Relaxed surfaces of Pd2Zn (Pnma)

Miller indices refer to the conventional cell with roughly a = 5.3 Å, b = 4.1 Å, c = 7.7 Å. A slab's termination, or an adsorbate's site, needn't be the most stable one. Unless it was free, the lattice is the bulk crystal's, which may come from another functional.

A (210) slab (40 Pd and 20 Zn atoms), relaxed in r2SCAN:
60
Lattice="7.7424 0 0 0 9.8757 0 0 0 24.0338" pbc="T T F"
Pd 1.677 0.181 7.194
Pd 2.194 5.119 7.194
Zn 0.77 2.578 7.292
Zn 3.101 7.516 7.292
Pd 3.323 2.47 7.434
Pd 0.548 7.408 7.434
Zn 4.695 4.624 7.81
Pd 7.24 4.743 7.771
Zn 6.919 9.562 7.81
Pd 4.374 9.68 7.771
Pd 6.032 2.171 7.854
Pd 5.581 7.109 7.854
Pd 1.757 3.661 9.408
Pd 2.114 8.599 9.408
Pd 0.511 1.087 9.547
Pd 3.36 6.025 9.547
Zn 3.083 1.083 9.55
Zn 0.788 6.021 9.55
Pd 4.425 3.244 10.018
Zn 6.988 3.262 9.996
Zn 4.626 8.2 9.996
Pd 7.189 8.182 10.018
Pd 5.607 0.703 10.131
Pd 6.007 5.641 10.131
Pd 2.136 2.192 11.648
Pd 1.735 7.13 11.648
Zn 3.096 4.615 11.73
Zn 0.775 9.553 11.73
Pd 0.535 4.544 11.831
Pd 3.336 9.481 11.831
Pd 7.207 1.843 12.203
Pd 4.407 6.781 12.203
Zn 4.646 1.771 12.304
Zn 6.968 6.709 12.304
Pd 5.606 4.194 12.386
Pd 6.008 9.132 12.386
Pd 1.736 0.746 13.903
Pd 2.136 5.684 13.903
Zn 0.754 3.124 14.038
Pd 3.318 3.142 14.016
Pd 0.554 8.08 14.016
Zn 3.117 8.062 14.038
Pd 4.382 0.362 14.487
Zn 6.955 0.365 14.484
Zn 4.659 5.303 14.484
Pd 7.231 5.3 14.487
Pd 5.985 2.726 14.626
Pd 5.629 7.663 14.626
Zn 3.048 1.763 16.224
Pd 1.71 4.215 16.179
Zn 0.824 6.7 16.224
Pd 2.161 9.153 16.179
Pd 0.502 1.644 16.263
Pd 3.369 6.582 16.263
Pd 4.419 3.916 16.6
Pd 7.194 8.854 16.6
Zn 6.973 3.809 16.742
Zn 4.641 8.746 16.742
Pd 5.548 1.267 16.84
Pd 6.065 6.205 16.84

A (013) slab (40 Pd and 20 Zn atoms), relaxed in r2SCAN:
60
Lattice="5.3489 0 0 0 14.6633 0 0 0 23.3976" pbc="T T F"
Zn 1.687 1.928 7.244
Pd 0.992 4.414 7.25
Zn 0.987 9.259 7.244
Pd 1.682 11.745 7.25
Pd 2.432 6.834 7.265
Pd 0.242 14.166 7.265
Pd 4.406 2.096 7.406
Zn 3.748 4.598 7.395
Pd 3.617 9.427 7.406
Zn 4.275 11.929 7.395
Pd 5.101 7 7.505
Pd 2.922 14.331 7.505
Pd 2.509 3.297 9.301
Pd 0.166 10.629 9.301
Zn 0.995 5.771 9.4
Zn 1.679 13.102 9.4
Pd 0.953 0.903 9.456
Pd 1.721 8.235 9.456
Zn 3.697 1.018 9.596
Pd 3.587 5.897 9.622
Zn 4.326 8.349 9.596
Pd 4.436 13.229 9.622
Pd 5.174 3.495 9.659
Pd 2.849 10.827 9.659
Pd 0.191 7.071 11.508
Pd 2.484 14.402 11.508
Zn 0.975 2.261 11.617
Pd 1.763 4.686 11.616
Zn 1.7 9.593 11.617
Pd 0.912 12.018 11.616
Pd 3.586 2.364 11.782
Zn 4.374 4.789 11.781
Pd 4.437 9.696 11.782
Zn 3.649 12.12 11.781
Pd 2.865 7.311 11.89
Pd 5.158 14.643 11.89
Pd 0.175 3.555 13.738
Pd 2.5 10.887 13.738
Pd 1.762 1.153 13.776
Zn 1.652 6.032 13.801
Pd 0.913 8.485 13.776
Zn 1.023 13.364 13.801
Pd 4.396 6.147 13.941
Pd 3.628 13.479 13.941
Zn 4.353 1.279 13.998
Zn 3.67 8.611 13.998
Pd 2.84 3.753 14.097
Pd 5.183 11.084 14.097
Pd 0.248 0.051 15.892
Pd 2.427 7.382 15.892
Zn 1.601 2.452 16.002
Pd 0.942 4.954 15.992
Zn 1.074 9.784 16.002
Pd 1.732 12.286 15.992
Pd 2.917 0.216 16.133
Pd 4.357 2.637 16.148
Pd 5.107 7.547 16.133
Pd 3.666 9.968 16.148
Zn 3.662 5.123 16.154
Zn 4.362 12.454 16.154

A (010) slab (24 Pd and 12 Zn atoms), relaxed in r2SCAN:
36
Lattice="5.3489 0 0 0 7.7424 0 0 0 24.6571" pbc="T T F"
Zn 4.303 0.735 7.127
Zn 1.628 3.136 7.127
Pd 1.679 0.546 7.17
Pd 4.353 3.326 7.17
Pd 2.485 5.575 7.211
Pd 5.159 6.038 7.211
Pd 0.189 1.746 9.188
Pd 2.863 2.126 9.188
Pd 0.912 4.415 9.219
Zn 3.667 4.633 9.236
Zn 0.993 6.981 9.236
Pd 3.587 7.199 9.219
Pd 1.759 0.54 11.287
Zn 4.361 0.771 11.281
Zn 1.686 3.1 11.281
Pd 4.433 3.332 11.287
Pd 2.453 5.594 11.304
Pd 5.128 6.019 11.304
Pd 0.221 1.723 13.353
Pd 2.895 2.148 13.353
Pd 0.916 4.411 13.37
Zn 3.663 4.642 13.376
Zn 0.988 6.972 13.376
Pd 3.59 7.203 13.37
Pd 1.762 0.544 15.438
Zn 4.356 0.762 15.421
Zn 1.682 3.109 15.421
Pd 4.437 3.328 15.438
Pd 2.485 5.617 15.469
Pd 5.16 5.997 15.469
Pd 0.19 1.704 17.447
Pd 2.864 2.167 17.447
Pd 0.996 4.417 17.487
Zn 3.721 4.607 17.53
Zn 1.046 7.007 17.53
Pd 3.67 7.197 17.487

A (101) slab (24 Pd and 12 Zn atoms), relaxed in r2SCAN:
36
Lattice="4.1509 0 0 0 9.4105 0 0 0 26.7308" pbc="T T F"
Zn 1.038 7.581 7.338
Pd 3.113 0.041 7.634
Pd 1.038 4.976 7.932
Zn 1.038 1.612 8.016
Pd 3.113 3.08 7.971
Pd 3.113 6.85 8.51
Pd 1.038 8.897 9.467
Zn 3.113 4.74 9.909
Pd 3.113 1.306 10.031
Pd 1.038 3.253 10.064
Pd 1.038 6.228 10.312
Zn 3.113 8.188 10.762
Zn 1.038 1.193 11.575
Pd 3.113 3.163 12.008
Pd 3.113 6.136 12.297
Pd 1.038 8.076 12.298
Zn 1.038 4.648 12.41
Pd 3.113 0.539 12.904
Pd 1.038 2.502 13.826
Zn 3.113 7.803 14.32
Pd 3.113 4.375 14.433
Pd 1.038 6.315 14.434
Pd 1.038 9.288 14.723
Zn 3.113 1.847 15.156
Zn 1.038 4.263 15.969
Pd 3.113 6.223 16.418
Pd 1.038 1.734 16.7
Pd 3.113 9.198 16.667
Zn 1.038 7.71 16.822
Pd 3.113 3.554 17.264
Pd 1.038 5.601 18.22
Zn 3.113 1.428 18.714
Pd 3.113 7.475 18.798
Pd 1.038 9.37 18.759
Pd 1.038 2.999 19.097
Zn 3.113 4.869 19.393

A (012) slab (32 Pd and 16 Zn atoms), relaxed in r2SCAN:
48
Lattice="5.3489 0 0 0 11.3518 0 0 0 25.3147" pbc="T T F"
Zn 1.697 8.867 7.293
Pd 4.408 9.026 7.437
Pd 0.292 6.517 7.714
Pd 2.965 6.685 7.884
Pd 1.735 4.157 8.128
Zn 4.326 4.362 8.235
Zn 1.035 1.736 8.534
Pd 3.662 1.927 8.701
Pd 2.521 10.703 8.868
Pd 5.2 10.952 9.234
Pd 0.908 8.357 9.602
Zn 3.621 8.458 9.708
Zn 1.693 5.916 9.993
Pd 4.441 6.067 10.198
Pd 0.213 3.46 10.343
Pd 2.89 3.728 10.66
Pd 1.775 1.11 10.893
Zn 4.373 1.288 11.05
Zn 1.001 10.084 11.419
Pd 3.601 10.233 11.52
Pd 2.461 7.612 11.833
Pd 5.14 7.89 12.147
Pd 0.91 5.273 12.367
Zn 3.646 5.435 12.538
Zn 1.702 2.882 12.777
Pd 4.439 3.043 12.947
Pd 0.209 0.426 13.168
Pd 2.888 0.705 13.481
Pd 1.748 9.436 13.795
Zn 4.348 9.584 13.896
Zn 0.976 7.028 14.265
Pd 3.574 7.206 14.422
Pd 2.459 4.589 14.655
Pd 5.135 4.856 14.971
Pd 0.908 2.249 15.117
Zn 3.655 2.4 15.322
Zn 1.727 11.21 15.607
Pd 4.441 11.311 15.713
Pd 0.149 8.716 16.08
Pd 2.828 8.965 16.447
Pd 1.687 6.389 16.614
Zn 4.314 6.581 16.781
Zn 1.023 3.954 17.08
Pd 3.614 4.159 17.187
Pd 2.384 1.631 17.431
Pd 5.057 1.8 17.601
Pd 0.941 10.642 17.878
Zn 3.652 10.801 18.022
